Relaxed structures: Pm-3m FeCo(110) on P4/mmm FeNi(100)

3 cells of FeCo(110) on 4 of FeNi(100), with [1-11] along [010]; the film is strained by +2.1% and +2.0% in the plane and −2.2% along its normal. The learned potential PET-MAD placed the film on the substrate, for up to three pairs of terminations. DFT then relaxed up to 6 Å on each side of the interface, with the rest of the substrate held and the rest of the film rigid, and the same atoms of each slab alone.

The interface (18 Co, 38 Fe and 20 Ni atoms), relaxed in r2SCAN+rVV10:
76
Lattice="4.9959 0 0 0 7.0714 0 0 0 36" pbc="T T F"
Ni 0 1.768 6.579
Ni 2.498 1.768 6.579
Ni 0 5.303 6.579
Ni 2.498 5.303 6.579
Fe 1.249 0 7.828
Fe 3.747 0 7.828
Fe 1.249 3.536 7.828
Fe 3.747 3.536 7.828
Ni 0 1.768 9.077
Ni 2.498 1.768 9.077
Ni 0 5.303 9.077
Ni 2.498 5.303 9.077
Fe 1.249 0 10.326
Fe 3.747 0 10.326
Fe 1.249 3.536 10.326
Fe 3.747 3.536 10.326
Ni 0 1.768 11.575
Ni 2.498 1.768 11.575
Ni 0 5.303 11.575
Ni 2.498 5.303 11.575
Fe 1.251 0 12.813
Fe 3.748 0 12.813
Fe 1.251 3.536 12.813
Fe 3.748 3.534 12.813
Ni 0.006 1.762 14.071
Ni 2.5 1.762 14.061
Ni 2.502 5.309 14.059
Ni 4.995 5.309 14.069
Fe 3.753 0.01 15.299
Fe 1.254 3.539 15.264
Fe 3.747 3.528 15.265
Fe 1.257 7.063 15.299
Ni 0.015 1.76 16.618
Ni 2.482 1.759 16.589
Ni 0.002 5.309 16.605
Ni 2.53 5.312 16.576
Fe 3.762 3.494 17.72
Fe 1.274 3.589 17.716
Fe 3.745 0.016 17.782
Fe 1.254 7.036 17.783
Fe 1.786 2.293 19.635
Fe 3.167 4.801 19.623
Co 4.243 2.329 19.695
Co 0.711 4.768 19.676
Co 2.484 0.013 19.883
Fe 4.983 0.017 19.876
Fe 4.979 3.55 21.644
Co 0.845 1.212 21.744
Fe 3.338 1.215 21.727
Co 2.48 3.549 21.666
Fe 1.625 5.88 21.723
Co 4.119 5.883 21.739
Co 2.481 0.012 23.687
Fe 4.979 0.012 23.677
Fe 1.66 2.38 23.675
Co 4.157 2.381 23.683
Co 0.806 4.717 23.682
Fe 3.304 4.717 23.673
Co 0.815 1.192 25.651
Fe 3.313 1.192 25.651
Co 2.481 3.549 25.651
Fe 4.979 3.549 25.651
Fe 1.648 5.906 25.651
Co 4.146 5.906 25.651
Co 2.481 0.013 27.606
Fe 4.979 0.013 27.606
Fe 1.648 2.37 27.606
Co 4.146 2.37 27.606
Co 0.815 4.727 27.606
Fe 3.313 4.727 27.606
Co 0.815 1.192 29.561
Fe 3.313 1.192 29.561
Co 2.481 3.549 29.561
Fe 4.979 3.549 29.561
Fe 1.648 5.906 29.561
Co 4.146 5.906 29.561

The strained slab of Pm-3m FeCo(110) alone (18 Co and 18 Fe atoms), relaxed in r2SCAN+rVV10:
36
Lattice="4.9959 0 0 0 7.0714 0 0 0 23.04" pbc="T T F"
Fe 1.674 2.35 6.593
Co 4.171 2.352 6.644
Co 0.838 4.707 6.645
Fe 3.338 4.707 6.592
Fe 0.009 7.064 6.592
Co 2.506 7.065 6.645
Fe 3.333 1.177 8.524
Fe 0.002 3.533 8.528
Fe 1.665 5.89 8.525
Co 0.835 1.176 8.551
Co 2.5 3.534 8.55
Co 4.163 5.892 8.551
Co 4.168 2.348 10.527
Fe 1.67 2.351 10.522
Co 0.841 4.708 10.527
Fe 3.339 4.706 10.523
Fe 0.011 7.065 10.523
Co 2.51 7.065 10.524
Co 0.838 1.174 12.497
Fe 3.336 1.174 12.497
Fe 0.005 3.531 12.497
Co 2.503 3.531 12.497
Fe 1.67 5.888 12.497
Co 4.168 5.888 12.497
Fe 1.67 2.353 14.452
Co 4.168 2.353 14.452
Co 0.838 4.71 14.452
Fe 3.336 4.71 14.452
Fe 0.005 7.067 14.452
Co 2.503 7.067 14.452
Co 0.838 1.174 16.407
Fe 3.336 1.174 16.407
Fe 0.005 3.531 16.407
Co 2.503 3.531 16.407
Fe 1.67 5.888 16.407
Co 4.168 5.888 16.407

The interface (18 Co, 38 Fe and 20 Ni atoms), relaxed in r2SCAN+rVV10:
76
Lattice="4.9959 0 0 0 7.0714 0 0 0 36" pbc="T T F"
Fe 1.249 0 6.544
Fe 3.747 0 6.544
Fe 1.249 3.536 6.544
Fe 3.747 3.536 6.544
Ni 0 1.768 7.793
Ni 2.498 1.768 7.793
Ni 0 5.303 7.793
Ni 2.498 5.303 7.793
Fe 1.249 0 9.042
Fe 3.747 0 9.042
Fe 1.249 3.536 9.042
Fe 3.747 3.536 9.042
Ni 0 1.768 10.291
Ni 2.498 1.768 10.291
Ni 0 5.303 10.291
Ni 2.498 5.303 10.291
Fe 1.249 0 11.54
Fe 3.747 0 11.54
Fe 1.249 3.536 11.54
Fe 3.747 3.536 11.54
Ni 2.492 1.775 12.798
Ni 4.988 1.777 12.8
Ni 2.486 5.296 12.8
Ni 4.983 5.296 12.798
Fe 1.225 0.005 14.033
Fe 3.723 7.07 14.042
Fe 1.231 3.537 14.057
Fe 3.726 3.535 14.059
Ni 2.458 1.788 15.299
Ni 4.947 1.787 15.306
Ni 2.465 5.294 15.3
Ni 4.965 5.286 15.296
Fe 1.183 7.069 16.551
Fe 3.684 7.054 16.59
Fe 1.187 3.536 16.669
Fe 3.678 3.572 16.68
Ni 2.258 1.707 17.73
Ni 4.728 1.723 17.737
Ni 0.138 5.343 17.755
Ni 2.599 5.346 17.768
Fe 0.927 0.6 19.503
Fe 2.624 3.133 19.515
Co 3.421 0.628 19.566
Co 0.122 3.11 19.552
Fe 4.102 5.391 19.747
Co 1.6 5.371 19.796
Co 1.719 1.863 21.521
Fe 4.218 1.863 21.503
Fe 0.838 4.195 21.622
Co 3.34 4.197 21.628
Co 0.027 6.599 21.613
Fe 2.522 6.599 21.588
Fe 0.866 0.697 23.546
Co 3.364 0.697 23.556
Co 0.015 3.029 23.567
Fe 2.514 3.028 23.557
Co 1.69 5.402 23.573
Fe 4.186 5.407 23.566
Co 1.689 1.866 25.533
Fe 4.187 1.866 25.533
Fe 0.856 4.223 25.533
Co 3.354 4.223 25.533
Co 0.024 6.58 25.533
Fe 2.522 6.58 25.533
Fe 0.856 0.687 27.488
Co 3.354 0.687 27.488
Co 0.024 3.044 27.488
Fe 2.522 3.044 27.488
Co 1.689 5.401 27.488
Fe 4.187 5.401 27.488
Co 1.689 1.866 29.443
Fe 4.187 1.866 29.443
Fe 0.856 4.223 29.443
Co 3.354 4.223 29.443
Co 0.024 6.58 29.443
Fe 2.522 6.58 29.443
